Relaxed structures from a DFT study of an N dangling bond (backed by two Ga and one Al) near the interface of Al2O3 on Al0.25Ga0.75N(0001)

They can include metastable forms and reference structures, such as a clean host or a free molecule. Learned potentials proposed many of the starting structures, and made any amorphous part.

A reaction's end (Al71Ga56H5N75O79, charge +1), relaxed in HSE06:
286
Lattice="11.4785 0 0 -0.4415 11.47 0 -0.3357 -0.4538 23.5157" pbc="T T T"
N 3.493 0.876 0.009
N 5.576 3.171 0.037
N 0.801 10.07 0.022
N 2.528 3.993 0.121
N 10.953 4.79 0.118
N 7.843 5.487 0.067
N 0.358 1.675 0.198
N 8.723 2.392 0.152
N 4.715 6.281 0.202
N 6.925 8.585 0.177
N 6.537 0.154 0.319
N 1.728 7.059 0.295
N 10.041 7.836 0.314
N 3.956 9.318 0.256
N 9.114 10.911 0.318
Al 5.176 1.451 0.733
Ga 2.184 2.172 0.727
Ga 7.348 3.711 0.693
Ga 10.473 2.998 0.757
Ga 4.32 4.453 0.773
Ga 1.217 5.223 0.842
Ga 9.569 5.991 0.814
Ga 6.542 6.757 0.785
Ga 2.563 10.618 0.752
Ga 10.952 11.334 0.803
Al 8.285 0.713 0.885
Al 3.491 7.554 0.853
Ga 0.346 8.342 0.857
Ga 8.668 9.084 0.898
Al 5.679 9.828 0.879
N 5.167 1.386 2.671
N 2.151 2.161 2.697
N 10.511 2.963 2.705
N 7.393 3.719 2.686
N 4.311 4.483 2.727
N 6.518 6.793 2.735
N 3.391 7.551 2.731
N 2.545 10.659 2.707
N 10.947 11.361 2.74
N 8.239 0.674 2.759
N 1.234 5.288 2.777
N 9.608 6.007 2.763
N 0.389 8.301 2.789
N 8.722 9.082 2.811
N 5.658 9.883 2.753
Al 6.5 0.177 3.342
Al 3.439 0.922 3.336
Ga 5.635 3.187 3.324
Ga 3.862 9.358 3.348
Ga 0.361 1.69 3.354
Ga 8.73 2.469 3.356
Ga 2.549 3.964 3.356
Ga 10.94 4.737 3.391
Ga 7.826 5.496 3.361
Ga 4.749 6.275 3.357
Al 1.676 7.036 3.381
Ga 10.063 7.799 3.387
Ga 6.952 8.57 3.411
Ga 0.805 10.109 3.399
Ga 9.161 10.882 3.393
N 6.518 0.174 5.239
N 3.401 0.89 5.25
N 0.309 1.716 5.309
N 8.779 2.471 5.311
N 5.641 3.209 5.279
N 2.542 3.969 5.302
N 10.922 4.701 5.345
N 7.807 5.539 5.311
N 4.79 6.309 5.31
N 1.661 7.03 5.275
N 10.032 7.833 5.333
N 3.835 9.381 5.295
N 0.822 10.122 5.34
N 9.17 10.834 5.342
N 6.986 8.557 5.356
Ga 8.282 0.676 5.923
Ga 5.173 1.424 5.9
Ga 2.094 2.185 5.946
Al 10.5 2.952 5.948
Ga 7.412 3.728 5.919
Ga 4.317 4.501 5.895
Ga 9.6 6.021 5.924
Al 6.526 6.801 5.911
Ga 3.425 7.576 5.918
Ga 0.345 8.322 5.939
Al 8.732 9.081 5.931
Ga 5.628 9.864 5.912
Al 2.548 10.626 5.923
Ga 11.386 -0.086 5.961
Ga 1.219 5.247 5.952
N 4.267 4.493 7.835
N 6.529 6.804 7.798
N 8.749 9.098 7.826
N 2.565 10.604 7.822
N -0.059 -0.052 7.917
N 8.282 0.704 7.88
N 5.159 1.444 7.85
N 2.057 2.226 7.923
N 10.496 2.903 7.858
N 7.435 3.699 7.87
N 1.248 5.223 7.927
N 9.615 6.01 7.864
N 3.428 7.619 7.869
N 0.346 8.312 7.886
N 5.581 9.874 7.858
Ga 5.625 3.234 8.439
Ga 4.755 6.297 8.415
Ga 6.957 8.617 8.435
Ga 6.499 0.189 8.498
Ga 3.396 0.919 8.503
Al 0.328 1.689 8.538
Al 8.745 2.447 8.459
Al 2.569 3.97 8.481
Ga 10.904 4.717 8.504
Ga 7.838 5.522 8.466
Ga 1.675 7.048 8.509
Ga 10.054 7.793 8.501
Al 3.854 9.375 8.467
Ga 0.807 10.093 8.53
Ga 9.191 10.886 8.494
N 8.773 2.47 10.344
N 4.764 6.279 10.336
N 5.603 3.273 10.378
N 2.646 3.983 10.397
N 7.807 5.54 10.415
N 10.057 7.764 10.448
N 6.934 8.699 10.37
N 3.85 9.411 10.364
N 9.211 10.888 10.44
N 6.459 0.203 10.46
N 3.371 0.891 10.473
N 0.303 1.687 10.492
N 10.869 4.701 10.477
N 1.687 7.023 10.486
N 0.848 10.046 10.496
Ga 7.405 3.72 10.914
Ga 1.224 5.196 10.902
Ga 5.128 1.513 11.019
Ga 2.088 2.225 11.048
Al 10.453 2.934 11.038
Al 4.38 4.563 10.987
Ga 6.499 6.869 10.955
Ga 3.489 7.596 10.969
Ga 8.743 9.112 10.987
Al 5.589 9.907 10.986
Ga 8.278 0.688 11.056
Ga 0.335 8.258 11.134
Al 2.551 10.602 11.101
Ga -0.063 -0.178 11.165
Ga 9.532 6.018 11.165
H 8.308 0.712 12.597
O 1.117 4.975 12.743
O 6.589 7.355 12.722
O 5.317 9.904 12.728
O 4.76 2.023 12.844
O 7.348 3.39 12.754
O 4.724 4.762 12.757
O 3.859 7.475 12.776
O 9.061 8.976 12.814
O 10.412 2.975 12.871
O 2.585 10.802 12.898
O 1.897 2.405 12.987
O 8.998 6.136 13.004
O 0.223 7.885 13.04
O -0.249 10.749 12.976
Al 8.144 7.67 13.546
Al 5.703 3.394 13.62
Al 0.539 3.499 13.645
Al 5.305 8.292 13.686
Al 8.766 2.873 13.758
Al 3.978 6.039 13.803
Al 0.818 6.38 13.782
Al 4.156 10.737 13.832
Al 10.57 9.219 13.913
Al 3.355 2.151 13.974
Al 1.141 11.172 14.16
O 8.706 1.301 14.627
O -0.384 5.47 14.674
O 2.389 6.181 14.666
O 5.555 0.395 14.812
O 4.16 3.52 14.848
Al 9.314 5.741 14.781
O 6.952 8.571 14.754
O 5.095 6.781 14.913
O 4.211 9.301 14.862
O 3.117 0.683 14.988
O 9.546 7.628 15.004
O 0.451 0.818 15.055
O 6.708 2.92 15.08
O 9.047 3.985 15.061
O 0.75 9.662 15.087
O 9.487 10.205 15.104
Al 10.177 0.455 15.25
Al 7.056 1.089 15.424
O 0.802 3.373 15.392
O 7.519 5.858 15.543
Al 8.014 9.546 15.823
Al 6.502 7.246 15.998
Al 7.509 4.144 16.183
Al 4.526 0.753 16.344
Al -0.151 4.754 16.341
Al 2.333 6.322 16.436
O 7.285 11.019 16.393
Al 4.013 9.021 16.548
Al 0.545 1.942 16.551
Al 4.367 3.851 16.587
Al 0.963 9.143 16.725
O 10.326 1.263 16.788
O 2.48 8.088 16.784
O 9.722 5.728 16.898
Al 9.618 7.503 16.913
O 6.158 1.334 17.028
O 0.753 6.079 16.99
O 7.968 8.201 16.997
O 3.821 2.259 17.137
O 5.939 4.409 17.239
O 5.293 7.942 17.215
O 3.288 5.111 17.296
O 10.813 8.784 17.304
O 3.957 10.657 17.289
O -0.225 3.41 17.556
O 8.492 3.685 17.666
Al 7.175 0.285 17.915
Al 9.616 2.369 17.95
O 1.503 1.344 18.006
O 1.563 9.852 18.293
O 8.491 1.101 18.649
Al 9.065 5.207 18.565
Al 3.262 2.239 18.811
O 9.765 7.223 18.934
Al 5.072 7.58 18.933
Al 10.268 9.172 19.003
Al 1.518 -0.075 19.087
Al 5.891 4.539 19.054
O 5.905 10.707 19.078
O 2.102 3.599 19.219
Al 2.943 5.21 19.233
O 3.739 8.746 19.244
O 8.684 10.03 19.213
Al 4.095 10.587 19.182
O -0.623 10.901 19.241
Al 0.27 3.364 19.332
O 4.654 5.922 19.312
Al 1.961 8.386 19.325
O 1.714 6.584 19.393
O 3.397 0.525 19.472
O 10.558 2.055 19.485
O 4.772 3.202 19.537
O 10.631 4.86 19.504
Al 9.842 0.381 19.564
O 7.53 5.113 19.579
Al -0.169 6.573 19.677
Al 7.109 9.6 19.707
O 6.495 8.009 19.798
O 0.212 8.475 19.985
O 1.198 11.045 21.009
O 6.713 1.998 21.219
O 0.545 3.532 21.213
O 3.03 5.061 21.186
O 3.967 10.505 21.18
O 9.283 0.522 21.291
O 3.396 2.198 21.427
Al 5.224 2.845 21.428
O 5.795 4.664 21.42
O 2.133 8.45 21.359
O 8.94 3.763 21.478
Al 7.59 5.026 21.525
O 10.871 6.303 21.462
H 1.939 7.516 21.506
O 7.215 9.667 21.483
Al 3.193 0.372 21.554
O 8.029 6.822 21.595
O 4.845 7.539 21.592
O 9.991 9.186 21.583
Al 0.371 9.557 21.6
Al 10.596 4.462 21.721
Al 6.647 7.974 21.748
Al 8.329 2.033 21.774
Al 2.236 3.557 21.753
Al 4.483 5.791 21.857
Al 3.785 8.93 21.938
Al 9.631 7.439 22.005
Al 8.716 10.393 22.018
H 0.007 1.213 22.695
H 6.239 -0.315 22.812
H 1.254 6.499 22.811
